Relaxed point defects in SrY3Si4 (Pmmn)

Each is one defect in a periodic cell, named by the atoms that it adds and removes. Nearby atoms may have rearranged, and its site needn't be the most stable one. Unless it was free, the lattice is the bulk crystal's, which may come from another functional.

One Sr vacancy (Si48Sr11Y36), relaxed in r2SCAN+rVV10:
95
Lattice="-8.7085 3.8632 0 0 11.5895 0 0 15.4527 -21.7512" pbc="T T T"
Sr -3.277 16.432 -20.462
Sr -3.254 20.263 -20.462
Sr -7.616 24.097 -20.469
Sr -3.266 24.142 -20.472
Sr -7.624 28.05 -20.468
Si -1.079 14.508 -19.436
Si -1.063 18.323 -19.432
Si -5.469 18.374 -19.432
Si -5.452 22.189 -19.436
Si -1.073 22.211 -19.439
Si -5.459 26.075 -19.439
Si -5.444 16.433 -17.936
Si -1.106 16.415 -17.927
Si -5.425 20.282 -17.926
Si -1.087 20.264 -17.936
Si -5.436 24.127 -17.936
Si -1.095 24.16 -17.936
Y -3.273 14.489 -17.28
Y -3.266 18.348 -17.28
Y -7.623 18.383 -17.332
Y -7.617 22.176 -17.332
Y -3.258 22.206 -17.28
Y -7.62 26.073 -17.283
Y -1.087 12.554 -14.98
Y -5.447 16.418 -14.979
Y -1.089 16.419 -14.985
Y -5.443 20.281 -14.985
Y -1.084 20.283 -14.979
Y -5.444 24.146 -14.98
Si -7.62 14.486 -14.302
Si -3.268 14.486 -14.296
Si -7.621 18.349 -14.308
Si -3.266 18.349 -14.296
Si -7.619 22.213 -14.308
Si -3.264 22.211 -14.295
Si -7.619 12.554 -12.703
Si -3.266 12.556 -12.701
Si -7.621 16.421 -12.704
Si -3.266 16.421 -12.701
Si -7.62 20.283 -12.709
Si -3.265 20.282 -12.7
Y -1.089 10.623 -12.038
Y -5.443 14.488 -12.038
Y -1.089 14.487 -12.041
Y -5.444 18.35 -12.04
Y -1.087 18.35 -12.039
Y -5.443 22.213 -12.039
Y -3.266 8.691 -9.714
Y -7.62 12.553 -9.719
Y -3.266 12.555 -9.717
Y -7.62 16.418 -9.721
Y -3.265 16.419 -9.717
Y -7.62 20.283 -9.718
Si -5.441 10.622 -9.05
Si -1.091 10.622 -9.053
Si -5.44 14.485 -9.054
Si -1.091 14.487 -9.056
Si -5.441 18.35 -9.054
Si -1.09 18.349 -9.05
Si -5.442 8.695 -7.452
Si -1.09 8.691 -7.452
Si -5.442 12.554 -7.452
Si -1.088 12.557 -7.458
Si -5.443 16.419 -7.458
Si -1.089 16.421 -7.452
Y -3.266 6.76 -6.765
Y -7.62 10.624 -6.773
Y -3.265 10.624 -6.765
Y -7.62 14.477 -6.791
Y -3.266 14.487 -6.769
Y -7.62 18.359 -6.791
Y -1.1 4.83 -4.458
Y -5.432 8.695 -4.459
Y -1.099 8.695 -4.458
Y -5.432 12.559 -4.458
Y -1.101 12.559 -4.474
Y -5.431 16.42 -4.474
Si -7.62 6.771 -3.869
Si -7.621 14.48 -3.87
Si -3.269 6.762 -3.791
Si -7.62 10.625 -3.819
Si -3.262 10.626 -3.79
Si -3.266 14.489 -3.8
Si -7.62 16.419 -2.425
Si -3.26 4.816 -2.273
Si -7.617 8.687 -2.322
Si -3.266 8.694 -2.271
Si -7.623 12.564 -2.322
Si -3.271 12.571 -2.272
Sr -1.081 6.762 -1.26
Sr -5.45 10.629 -1.26
Sr -1.017 2.846 -1.213
Sr -5.507 6.708 -1.214
Sr -1.024 10.682 -1.213
Sr -5.515 14.544 -1.212

One Y vacancy (Si48Sr12Y35), relaxed in r2SCAN+rVV10:
95
Lattice="-8.7085 3.8632 0 0 11.5895 0 0 15.4527 -21.7512" pbc="T T T"
Sr -3.265 16.416 -20.47
Sr -7.62 20.278 -20.473
Sr -3.266 20.279 -20.471
Sr -7.62 24.146 -20.469
Sr -3.266 24.142 -20.471
Sr -7.62 28.003 -20.468
Si -1.089 14.485 -19.431
Si -5.442 18.348 -19.431
Si -1.089 18.35 -19.433
Si -5.443 22.212 -19.433
Si -1.091 22.212 -19.429
Si -5.44 26.075 -19.429
Si -5.441 16.416 -17.918
Si -1.089 16.417 -17.921
Si -5.442 20.28 -17.921
Si -1.088 20.281 -17.918
Si -5.443 24.144 -17.919
Si -1.089 24.143 -17.918
Y -3.265 14.484 -17.273
Y -7.62 18.345 -17.282
Y -3.265 18.348 -17.273
Y -7.62 22.214 -17.283
Y -3.266 22.211 -17.273
Y -7.62 26.074 -17.271
Y -1.092 12.557 -14.962
Y -5.441 16.42 -14.963
Y -1.093 16.419 -14.974
Y -5.438 20.281 -14.974
Y -1.09 20.278 -14.963
Y -5.439 24.142 -14.962
Si -7.62 14.486 -14.319
Si -3.263 14.489 -14.28
Si -3.266 18.349 -14.271
Si -7.621 18.353 -14.294
Si -7.619 22.209 -14.294
Si -3.269 22.208 -14.28
Si -7.62 20.281 -12.765
Si -7.618 12.536 -12.687
Si -3.265 12.556 -12.687
Si -7.621 16.439 -12.688
Si -3.266 16.427 -12.678
Si -3.266 20.275 -12.678
Y -1.079 10.623 -12.031
Y -5.452 14.487 -12.031
Y -1.074 14.504 -12.004
Y -1.065 18.333 -12.004
Y -5.467 18.368 -12.004
Y -5.457 22.197 -12.004
Y -3.22 8.682 -9.705
Y -7.619 12.564 -9.711
Y -3.266 12.555 -9.711
Y -7.621 16.41 -9.71
Y -3.311 16.429 -9.705
Si -1.087 10.626 -9.056
Si -5.445 14.482 -9.056
Si -5.447 10.615 -9.02
Si -1.085 14.494 -9.02
Si -1.073 18.337 -9.015
Si -5.459 18.362 -9.015
Si -5.413 8.695 -7.476
Si -1.086 8.688 -7.456
Si -5.43 12.549 -7.458
Si -1.101 12.564 -7.458
Si -5.445 16.426 -7.456
Si -1.118 16.418 -7.476
Y -7.616 10.589 -6.852
Y -7.623 18.385 -6.852
Y -3.265 6.761 -6.767
Y -3.259 10.619 -6.77
Y -7.62 14.487 -6.773
Y -3.272 14.492 -6.77
Y -1.086 4.831 -4.492
Y -5.445 8.695 -4.492
Y -1.085 8.698 -4.48
Y -5.443 12.56 -4.482
Y -1.088 12.555 -4.482
Y -5.447 16.417 -4.48
Si -7.62 6.759 -3.857
Si -7.621 10.628 -3.856
Si -3.266 6.762 -3.828
Si -3.267 10.625 -3.824
Si -7.62 14.488 -3.835
Si -3.265 14.488 -3.824
Si -3.265 4.832 -2.318
Si -7.62 8.695 -2.347
Si -3.266 8.693 -2.318
Si -7.619 12.552 -2.328
Si -3.265 12.557 -2.318
Si -7.621 16.424 -2.328
Sr -1.085 2.902 -1.292
Sr -5.448 6.764 -1.292
Sr -1.085 6.763 -1.292
Sr -5.445 10.625 -1.292
Sr -1.086 10.625 -1.288
Sr -5.445 14.49 -1.288

One Si vacancy (Si47Sr12Y36), relaxed in r2SCAN+rVV10:
95
Lattice="-8.7085 3.8632 0 0 11.5895 0 0 15.4527 -21.7512" pbc="T T T"
Sr -3.265 16.417 -20.488
Sr -3.245 20.285 -20.489
Sr -3.287 24.139 -20.489
Sr -7.62 20.287 -20.446
Sr -7.62 27.999 -20.448
Sr -7.62 24.145 -20.32
Si -1.094 14.484 -19.428
Si -1.095 18.339 -19.405
Si -5.437 18.351 -19.429
Si -5.434 22.199 -19.406
Si -1.097 22.228 -19.406
Si -5.436 26.088 -19.406
Si -5.438 16.425 -17.908
Si -1.093 16.411 -17.908
Si -5.436 20.274 -17.908
Si -1.092 20.281 -17.891
Si -5.439 24.145 -17.891
Si -1.095 24.152 -17.907
Y -3.265 14.488 -17.269
Y -7.62 18.349 -17.277
Y -3.266 18.347 -17.269
Y -7.619 22.205 -17.261
Y -3.265 22.213 -17.267
Y -7.621 26.083 -17.26
Y -1.089 12.555 -14.964
Y -5.442 16.419 -14.964
Y -1.088 16.419 -14.965
Y -5.443 20.281 -14.964
Y -1.09 20.282 -14.96
Y -5.441 24.145 -14.96
Si -7.62 14.487 -14.286
Si -3.265 14.486 -14.288
Si -7.62 18.35 -14.292
Si -3.266 18.349 -14.289
Si -7.62 22.213 -14.287
Si -3.265 22.212 -14.287
Si -7.62 12.557 -12.694
Si -3.265 12.556 -12.693
Si -7.62 16.42 -12.696
Si -3.266 16.419 -12.695
Si -7.62 20.282 -12.696
Si -3.266 20.283 -12.694
Y -1.089 10.623 -12.029
Y -5.442 14.487 -12.029
Y -1.089 14.487 -12.03
Y -5.442 18.35 -12.031
Y -1.089 18.351 -12.03
Y -5.442 22.214 -12.03
Y -3.265 8.692 -9.718
Y -7.62 12.55 -9.724
Y -3.266 12.556 -9.717
Y -7.62 16.424 -9.725
Y -3.266 16.418 -9.719
Y -7.62 20.281 -9.722
Si -5.44 10.622 -9.056
Si -1.09 10.623 -9.056
Si -5.442 14.487 -9.056
Si -1.092 14.487 -9.057
Si -5.439 18.349 -9.058
Si -1.092 18.348 -9.057
Si -5.44 8.691 -7.456
Si -1.092 8.695 -7.465
Si -5.44 12.559 -7.466
Si -1.092 12.554 -7.466
Si -5.44 16.417 -7.466
Si -1.091 16.419 -7.456
Y -3.265 6.761 -6.779
Y -7.619 10.626 -6.801
Y -3.27 10.622 -6.776
Y -7.62 14.488 -6.807
Y -3.262 14.489 -6.776
Y -7.621 18.346 -6.801
Y -1.04 4.832 -4.476
Y -5.492 8.688 -4.476
Y -1.095 8.682 -4.489
Y -5.44 12.549 -4.486
Y -1.092 12.564 -4.487
Y -5.437 16.43 -4.49
Si -7.622 6.712 -3.884
Si -7.619 10.673 -3.884
Si -3.266 6.76 -3.846
Si -3.266 10.62 -3.826
Si -7.62 14.487 -3.83
Si -3.266 14.49 -3.825
Si -7.625 12.585 -2.392
Si -7.616 16.387 -2.392
Si -3.223 4.838 -2.303
Si -3.309 8.682 -2.304
Si -3.266 12.555 -2.296
Sr -0.998 2.915 -1.329
Sr -5.52 6.766 -1.327
Sr -1.012 6.756 -1.325
Sr -5.534 10.607 -1.328
Sr -1.089 10.619 -1.287
Sr -5.443 14.493 -1.286
